Relaxed structures: TaN on ZnS(110)

The contact is strained to fit the semiconductor's face, in one or more orientations, and the learned potential PET-MAD chose the terminations. DFT then relaxed each cell, with the semiconductor's middle held.

A periodic cell with two interfaces (N60S56Ta50Zn55), relaxed in r2SCAN:
221
Lattice="0 5.388 0 -15.2396 0 0 4.6475 1.1944 43.5384" pbc="T T T"
Zn -13.335 2.694 0
Zn -9.525 2.694 0
Zn -5.715 2.694 0
Zn -1.905 2.694 0
S -11.43 4.041 0
S -7.62 4.041 0
S -3.81 4.041 0
S 0 4.041 0
S -13.335 1.347 1.905
S -9.525 1.347 1.905
S -5.715 1.347 1.905
S -1.905 1.347 1.905
Zn -11.43 5.388 1.905
Zn -7.62 5.388 1.905
Zn -3.81 5.388 1.905
Zn 0 5.388 1.905
Zn -13.335 2.694 3.81
Zn -9.525 2.694 3.81
Zn -5.715 2.694 3.81
Zn -1.905 2.694 3.81
S -11.43 4.041 3.81
S -7.62 4.041 3.81
S -3.81 4.041 3.81
S 0 4.041 3.81
S -13.336 1.349 5.726
S -1.906 1.348 5.732
S -9.525 1.351 5.725
S -5.715 1.35 5.728
Zn -11.427 5.39 5.699
Zn -7.623 5.39 5.7
Zn -3.814 5.39 5.699
Zn 0.002 5.39 5.698
Zn -13.326 2.7 7.619
Zn -9.526 2.694 7.626
Zn -5.727 2.699 7.622
Zn -1.907 2.695 7.623
S -11.428 4.05 7.619
S -7.624 4.05 7.621
S -3.811 4.043 7.624
S -0.003 4.042 7.623
S -13.326 1.366 9.541
S -5.728 1.367 9.547
Zn -11.413 5.396 9.507
Zn -7.639 5.395 9.51
Zn -3.837 5.405 9.491
Zn 0.022 5.406 9.488
S -9.526 1.38 9.553
S -1.907 1.353 9.566
Zn -1.907 2.78 11.405
S -3.839 4.028 11.424
S 0.024 4.028 11.42
S -11.429 4.066 11.439
S -7.625 4.066 11.443
Zn -13.287 2.664 11.499
Zn -9.527 2.694 11.527
Zn -5.767 2.662 11.508
Zn -11.401 0.358 12.997
Zn -7.654 0.357 13.002
Zn -3.983 5.661 12.975
Zn 0.167 5.661 12.97
S -1.907 1.297 13.319
S -13.305 1.487 13.477
S -9.528 1.483 13.475
S -5.75 1.485 13.488
Ta -1.878 1.442 15.797
N -3.396 0.5 16.432
N -0.341 0.502 16.401
N -1.868 3.185 16.525
N -12.566 0.622 16.567
N -9.471 0.617 16.612
N -6.393 0.613 16.605
N -4.899 3.232 16.646
N 1.167 3.239 16.617
N -11.007 3.304 16.619
N -7.941 3.298 16.636
Ta -11.04 1.513 17.386
Ta -7.922 1.519 17.422
Ta 1.026 1.455 17.44
Ta -4.757 1.46 17.486
Ta -12.599 4.174 17.494
Ta -6.373 4.18 17.52
Ta -0.448 4.105 17.743
Ta -9.488 4.223 17.711
Ta -3.277 4.093 17.751
N -4.918 5.138 18.805
N -11.063 5.187 18.773
N -7.899 5.162 18.802
N -1.87 5.229 18.809
N 1.202 5.156 18.764
N -9.467 2.329 18.948
N -12.492 2.372 18.93
N -6.456 2.337 18.968
N -3.481 2.346 19.015
N -0.245 2.359 18.989
Ta -1.877 3.344 20.116
Ta -3.362 5.81 20.14
Ta -0.353 5.816 20.093
Ta -10.963 3.45 20.185
Ta -7.953 3.44 20.229
Ta -4.97 3.45 20.221
Ta 1.243 3.461 20.169
Ta -12.495 5.818 20.178
Ta -9.486 5.795 20.177
Ta -6.465 5.813 20.233
N -11.001 1.526 21.324
N -7.972 1.509 21.35
N -4.9 1.487 21.328
N -1.85 1.473 21.323
N 1.185 1.51 21.291
N -12.502 4.007 21.649
N -3.369 3.975 21.618
N -0.349 4.018 21.573
N -9.47 3.983 21.694
N -6.443 3.952 21.732
Ta -6.41 2.003 22.821
Ta -3.389 2.025 22.804
Ta -12.537 2.067 22.785
Ta -9.479 2.06 22.817
Ta -0.342 2.067 22.78
Ta -11.008 5.121 22.787
Ta -7.935 5.098 22.816
Ta -4.89 5.08 22.805
Ta -1.87 5.124 22.796
Ta 1.185 5.132 22.764
N 1.195 3.211 23.845
N -11.025 3.194 23.868
N -1.849 3.169 23.916
N -7.967 3.137 23.966
N -4.905 3.087 24.071
N -0.349 5.664 24.245
N -12.529 5.647 24.259
N -9.45 5.656 24.266
N -6.408 5.68 24.281
N -3.397 5.688 24.269
Ta -0.272 3.721 25.349
Ta 2.705 3.706 25.338
Ta -10.98 1.363 25.368
Ta 1.183 1.364 25.355
Ta -9.561 3.727 25.387
Ta -7.918 1.363 25.498
Ta -1.884 1.359 25.459
Ta -6.496 3.785 25.467
Ta -3.301 3.785 25.45
Ta -4.9 1.275 25.611
N -4.895 4.73 26.527
N -11.039 4.812 26.621
N -8.063 4.816 26.596
N -1.746 4.825 26.573
N 1.21 4.81 26.608
N -9.489 2.037 26.816
N 2.711 2.045 26.78
N -0.3 2.056 26.799
N -6.354 1.979 26.87
N -3.434 1.988 26.852
Ta -1.974 3.084 27.846
Ta -7.815 3.084 27.862
Ta -4.898 3.185 27.872
Ta -10.91 3.001 28.093
Ta 1.134 2.992 28.127
Ta -9.303 5.726 28.139
Ta -0.481 5.712 28.097
Ta 2.734 5.694 28.099
N 1.185 1.171 28.947
N -10.988 1.176 28.956
N -0.331 3.948 28.967
N 2.719 3.883 28.956
N -9.467 3.951 28.976
N -6.418 3.997 29.032
N -3.365 3.992 29.023
N -7.967 1.308 29.148
N -1.822 1.3 29.108
N -4.887 1.287 29.572
Ta -6.509 5.698 29.892
Ta -3.265 5.694 29.88
S -10.624 5.352 32.012
S 0.873 5.352 32.01
S -6.778 5.167 32.179
S -2.971 5.174 32.169
Zn -8.809 4.191 32.527
Zn -0.945 4.193 32.521
Zn 2.744 4.228 32.518
S -4.877 2.639 33.89
Zn -10.594 1.182 33.969
Zn 0.839 1.182 33.967
Zn -6.661 1.279 34.028
Zn -3.091 1.279 34.023
S -8.68 2.515 34.048
S -1.074 2.518 34.043
S 2.743 2.539 34.049
Zn -4.876 3.839 35.826
Zn -8.678 3.894 35.947
Zn -1.075 3.894 35.944
S -10.593 5.24 35.922
S -6.779 5.235 35.899
S -2.974 5.236 35.896
S 0.838 5.241 35.921
Zn 2.742 3.892 35.957
Zn -10.583 1.197 37.814
Zn -6.759 1.185 37.796
Zn -2.995 1.185 37.795
Zn 0.828 1.197 37.813
S -8.678 2.534 37.841
S -1.076 2.534 37.84
S 2.742 2.533 37.845
S -4.877 2.555 37.82
Zn -8.687 3.888 39.729
Zn -4.877 3.888 39.729
Zn -1.067 3.888 39.729
Zn 2.743 3.888 39.729
S -10.592 5.235 39.729
S -6.782 5.235 39.729
S -2.972 5.235 39.729
S 0.838 5.235 39.729
Zn -10.592 1.194 41.634
Zn -6.782 1.194 41.634
Zn -2.972 1.194 41.634
Zn 0.838 1.194 41.634
S -8.687 2.541 41.634
S -4.877 2.541 41.634
S -1.067 2.541 41.634
S 2.743 2.541 41.634

A periodic cell with two interfaces (N72S69Ta61Zn66), relaxed in r2SCAN:
268
Lattice="-7.6198 5.388 0 -3.8099 -10.776 0 -0.4821 -3.2748 43.1" pbc="T T T"
Zn -5.715 -8.082 0
S -7.62 -6.735 0
S -3.81 -6.735 0
Zn -9.525 -2.694 0
Zn -5.715 -2.694 0
Zn -1.905 -2.694 0
S -7.62 -1.347 0
S -3.81 -1.347 0
Zn -5.715 2.694 0
S -7.62 4.041 0
Zn -3.81 -10.776 1.905
S -5.715 -9.429 1.905
Zn -7.62 -5.388 1.905
Zn -3.81 -5.388 1.905
S -9.525 -4.041 1.905
S -5.715 -4.041 1.905
S -1.905 -4.041 1.905
Zn -7.62 0 1.905
Zn -3.81 0 1.905
S -5.715 1.347 1.905
Zn -5.715 -8.082 3.81
S -7.62 -6.735 3.81
S -3.81 -6.735 3.81
Zn -9.525 -2.694 3.81
Zn -5.715 -2.694 3.81
Zn -1.905 -2.694 3.81
S -7.62 -1.347 3.81
S -3.81 -1.347 3.81
Zn -5.715 2.694 3.81
S -7.62 4.041 3.81
Zn -3.807 -10.762 5.683
S -5.729 -9.431 5.722
Zn -7.641 -5.367 5.707
Zn -3.839 -5.418 5.741
S -1.913 -4.086 5.676
S -5.725 -4.036 5.749
Zn -7.624 -0.044 5.739
Zn -3.83 0.003 5.693
S -5.734 1.336 5.683
S -9.544 -4.01 5.753
Zn -1.97 -2.701 7.504
Zn -5.674 2.729 7.524
Zn -5.758 -8.055 7.59
S -7.621 -6.677 7.646
S -3.849 -1.37 7.579
S -7.647 4.01 7.603
S -3.852 -6.723 7.701
Zn -9.538 -2.728 7.745
Zn -5.759 -2.738 7.689
S -7.647 -1.356 7.678
Zn -3.717 -10.476 9.135
S -5.699 1.279 9.329
S -2.009 -4.061 9.396
S -5.728 -9.45 9.514
Zn -3.811 -0.059 9.496
Zn -7.719 -5.365 9.632
Zn -3.903 -5.353 9.615
Zn -7.687 0.039 9.565
S -9.524 -3.971 9.688
S -5.794 -3.946 9.736
Zn -2.04 -2.42 10.953
Zn -5.648 2.776 11.003
Zn -5.791 -7.787 11.104
Zn -5.835 -2.074 11.204
S -3.715 -6.92 11.492
S -7.697 -6.725 11.537
S -3.782 -1.16 11.516
S -7.677 -0.805 11.682
S -7.647 3.158 11.949
Ta -8.156 1.147 13.458
Ta -2.915 -7.201 13.747
N -9.384 -0.357 14.341
N -9.733 -3.494 14.444
N -6.49 1.014 14.434
N -1.392 -2.69 14.486
N -4.579 -7.151 14.646
N -4.272 -3.973 14.643
N -6.852 -2.174 14.551
N -4.938 -10.252 14.656
N -7.453 -8.463 14.654
N -10.01 -6.618 14.668
N -7.167 -5.308 14.668
N -3.953 -0.832 14.724
Ta -8.22 -6.791 15.391
Ta -10.775 -4.952 15.402
Ta -7.884 -3.605 15.377
Ta -5.027 -2.326 15.36
Ta -5.697 -8.608 15.476
Ta -2.49 -4.178 15.594
Ta -2.118 -1.176 15.61
Ta -4.873 0.789 15.595
Ta -7.565 -0.505 15.668
Ta -5.326 -5.435 15.782
Ta -7.24 2.637 15.775
N -6.162 -3.682 16.757
N -4.063 -11.77 16.866
N -6.715 -10.062 16.855
N -9.105 -8.191 16.864
N -3.528 -5.632 16.872
N -8.933 -5.174 16.904
N -3.338 -2.542 16.942
N -8.572 -2.109 16.873
N -3.933 -8.922 17.001
N -6.398 -7.065 16.952
N -5.74 -0.823 16.953
N -8.473 0.963 16.999
Ta -6.533 0.981 17.987
Ta -4.436 -7.133 18.102
Ta -1.919 -5.992 18.148
Ta -6.978 -5.258 18.095
Ta -4.473 -4.054 18.131
Ta -9.683 -3.424 18.085
Ta -1.385 -2.61 18.064
Ta -5.039 -10.458 18.201
Ta -10.058 -6.819 18.229
Ta -6.832 -2.323 18.21
Ta -3.862 -0.766 18.175
Ta -7.553 -8.606 18.279
N -7.589 -0.518 19.238
N -5.596 -8.653 19.316
N -8.16 -6.778 19.282
N -10.738 -5.026 19.281
N -2.524 -4.154 19.297
N -7.987 -3.88 19.442
N -4.961 -2.31 19.355
N -5.379 -5.697 19.486
N -4.909 0.634 19.483
N -7.372 2.402 19.495
N -2.91 -7.548 19.599
N -2.254 -1.288 19.55
Ta -6.747 -10.22 20.54
Ta -9.27 -8.351 20.567
Ta -3.478 -5.717 20.594
Ta -8.552 -2.119 20.582
Ta -4.163 -11.93 20.654
Ta -6.585 -7.258 20.713
Ta -9.15 -5.482 20.721
Ta -6.033 -3.89 20.654
Ta -6.012 -0.966 20.674
Ta -3.995 -9.085 20.79
Ta -3.391 -2.758 20.793
Ta -8.504 0.785 20.753
N -4.671 -7.265 21.718
N -4.058 -0.959 21.711
N -7.222 -5.445 21.758
N -9.672 -3.68 21.838
N -1.416 -2.801 21.847
N -6.597 0.777 21.895
N -5.149 -10.582 22.05
N -7.611 -8.692 21.984
N -4.382 -4.376 22.042
N -10.153 -7.031 22.059
N -1.899 -6.124 22.061
N -6.977 -2.4 22.052
Ta -5.717 -8.771 23.122
Ta -5.545 -5.906 23.13
Ta -5.059 -2.52 23.115
Ta -2.44 -1.397 23.144
Ta -4.788 0.492 23.083
Ta -3.078 -7.618 23.156
Ta -10.781 -5.231 23.169
Ta -2.528 -4.344 23.247
Ta -8.298 -6.882 23.269
Ta -7.977 -4.021 23.251
Ta -7.407 2.244 23.349
Ta -7.769 -0.763 23.396
N -4.391 -12.129 24.344
N -6.892 -10.385 24.336
N -9.28 -8.64 24.35
N -6.122 -4.131 24.299
N -8.812 -2.376 24.304
N -5.824 -0.868 24.347
N -3.795 -5.899 24.353
N -4.002 -9.07 24.489
N -6.523 -7.334 24.511
N -9.174 -5.361 24.533
N -3.407 -2.75 24.531
N -8.586 0.689 24.608
Ta -7.265 -5.558 25.548
Ta -1.418 -2.938 25.646
Ta -6.705 0.757 25.612
Ta -4.374 -4.28 25.765
Ta -9.523 -3.703 25.774
Ta -4.879 -10.565 25.876
Ta -7.675 -8.685 25.899
Ta -4.732 -7.364 25.87
Ta -4.055 -1.071 25.888
N -5.799 -8.927 26.621
N -2.271 -1.184 26.608
N -2.925 -7.532 26.657
N -5.399 -5.72 26.666
N -5.128 -2.571 26.728
N -4.796 0.551 26.667
N -8.308 -7.071 26.792
N -10.832 -5.243 26.845
N -2.685 -4.322 26.808
N -7.911 -3.893 26.831
N -7.35 2.371 26.785
N -7.62 -0.756 26.965
Ta -1.935 -6.011 27.403
Ta -10.111 -6.947 27.487
Ta -6.819 -2.398 27.574
S -2.161 -6.605 29.54
S -2.414 -1.839 29.691
S -10.003 -7.283 29.785
S -6.302 -2.189 29.844
Zn -4.205 -3.002 30.231
Zn -0.569 -2.91 30.271
S -8.09 -9.94 31.514
S -4.305 -9.907 31.521
S -8.137 -4.554 31.539
Zn -6.184 -11.213 31.621
Zn -6.078 -0.485 31.732
Zn -2.331 -5.872 31.764
Zn -10.056 -5.769 31.771
S -4.316 -4.668 31.763
S -8.031 0.805 31.777
Zn -6.353 -5.696 32.14
Zn -8.139 -8.742 33.453
Zn -4.281 -8.737 33.455
S -2.384 -7.322 33.548
Zn -8.113 -3.309 33.476
S -6.206 -7.378 33.622
S -9.987 -7.293 33.566
S -6.2 -1.936 33.562
S -2.379 -1.894 33.56
Zn -4.261 -3.228 33.659
Zn -8.086 2.185 33.682
Zn -6.192 -11.334 35.461
S -8.108 -10.003 35.459
S -4.28 -9.995 35.46
Zn -9.996 -5.958 35.468
Zn -6.215 -5.992 35.509
Zn -2.384 -5.987 35.465
S -8.091 -4.606 35.46
S -4.295 -4.641 35.505
Zn -6.186 -0.584 35.471
S -8.102 0.757 35.512
Zn -8.113 -8.672 37.362
Zn -4.286 -8.672 37.363
S -10.005 -7.308 37.386
S -6.2 -7.331 37.407
S -2.384 -7.319 37.387
Zn -8.097 -3.277 37.367
Zn -4.285 -3.267 37.386
S -6.194 -1.928 37.388
S -2.386 -1.915 37.383
Zn -8.102 2.127 37.39
Zn -6.197 -11.357 39.29
S -8.102 -10.01 39.29
S -4.292 -10.01 39.29
Zn -10.007 -5.969 39.29
Zn -6.197 -5.969 39.29
Zn -2.387 -5.969 39.29
S -8.102 -4.622 39.29
S -4.292 -4.622 39.29
Zn -6.197 -0.581 39.29
S -8.102 0.766 39.29
Zn -8.102 -8.663 41.195
Zn -4.292 -8.663 41.195
S -10.007 -7.316 41.195
S -6.197 -7.316 41.195
S -2.387 -7.316 41.195
Zn -8.102 -3.275 41.195
Zn -4.292 -3.275 41.195
S -6.197 -1.928 41.195
S -2.387 -1.928 41.195
Zn -8.102 2.113 41.195

A periodic cell with two interfaces (N27S30Ta27Zn25), relaxed in r2SCAN:
109
Lattice="0 5.388 0 -7.6198 0 0 3.3555 0.7968 43.2366" pbc="T T T"
Zn -5.715 2.694 0
Zn -1.905 2.694 0
S -3.81 4.041 0
S 0 4.041 0
S -5.715 1.347 1.905
S -1.905 1.347 1.905
Zn -3.81 5.388 1.905
Zn 0 5.388 1.905
Zn -5.715 2.694 3.81
Zn -1.905 2.694 3.81
S -3.81 4.041 3.81
S 0 4.041 3.81
S -1.902 1.339 5.695
Zn -3.821 5.391 5.696
Zn 0.02 5.397 5.687
S -5.709 1.373 5.771
Zn -1.895 2.694 7.598
S -3.815 4.029 7.621
S 0.023 4.032 7.608
Zn -5.705 2.686 7.745
Zn -3.778 0.28 9.204
Zn -0.02 0.305 9.157
S -1.901 1.446 9.501
S -5.712 1.369 9.72
S -3.311 0.628 12.35
Zn -5.308 1.869 12.299
S -0.769 2.462 12.312
S -5.787 4.133 12.331
Ta 0.284 3.47 14.147
Ta -1.989 1.659 14.155
Ta -4.461 5.002 14.24
N -5.755 1.428 14.315
N -3.315 3.261 14.344
N -0.766 5.172 14.354
N -5.784 4.073 15.601
N -3.208 0.568 15.733
N -0.626 2.307 15.735
Ta 0.63 0.544 15.842
Ta -4.572 2.277 15.796
Ta -1.944 4.115 15.764
Ta 0.477 3.48 17.149
Ta -2.073 1.663 17.233
Ta -4.7 5.187 17.189
N -5.861 1.724 17.387
N -3.43 3.43 17.365
N -0.879 5.2 17.392
N -3.313 0.553 18.775
Ta 0.601 0.656 18.782
N -0.643 2.458 18.791
Ta -2.071 4.101 18.926
N -5.885 4.177 18.864
Ta -4.525 2.38 18.977
Ta -2.132 1.703 20.244
N -0.868 5.324 20.255
N -6.017 1.735 20.408
Ta -4.731 5.291 20.405
N -3.477 3.509 20.496
Ta 0.354 3.475 20.536
Ta 0.46 0.56 21.842
N -3.213 0.654 21.914
Ta -1.963 4.237 21.885
Ta -4.591 2.324 21.957
N -0.859 2.289 21.952
N -5.803 4.195 22.018
N 1.597 1.644 23.406
N -3.412 3.478 23.37
N -0.835 5.285 23.438
Ta 0.335 3.398 23.482
Ta -4.638 5.304 23.517
Ta -2.138 1.643 23.644
Ta -1.983 4.112 24.941
Ta 0.548 0.568 25.043
Ta -4.556 2.353 24.953
N 1.761 4.19 25.03
N -3.29 0.508 25.108
N -0.675 2.37 25.141
N 1.763 1.511 26.348
N -0.686 5.013 26.343
N -3.351 3.369 26.42
Ta -2.204 1.693 26.574
Ta 0.39 3.297 26.824
Ta -4.486 5.151 26.764
S -3.335 0.7 28.476
S -0.862 2.431 28.494
S 1.82 4.149 28.465
S -4.26 4.902 31.704
S -0.454 4.91 31.665
Zn -2.349 3.831 32.205
Zn 1.446 3.832 32.194
Zn -4.261 0.78 33.625
Zn -0.451 0.772 33.605
S -2.353 2.128 33.727
S 1.451 2.128 33.721
Zn -2.356 3.483 35.635
Zn 1.451 3.482 35.632
S -4.262 4.836 35.598
S -0.452 4.837 35.59
Zn -4.264 0.786 37.498
Zn -0.453 0.784 37.495
S -2.358 2.134 37.538
S 1.451 2.134 37.537
Zn -2.359 3.491 39.427
Zn 1.451 3.491 39.427
S -4.264 4.838 39.427
S -0.454 4.838 39.427
Zn -4.264 0.797 41.332
Zn -0.454 0.797 41.332
S -2.359 2.144 41.332
S 1.451 2.144 41.332
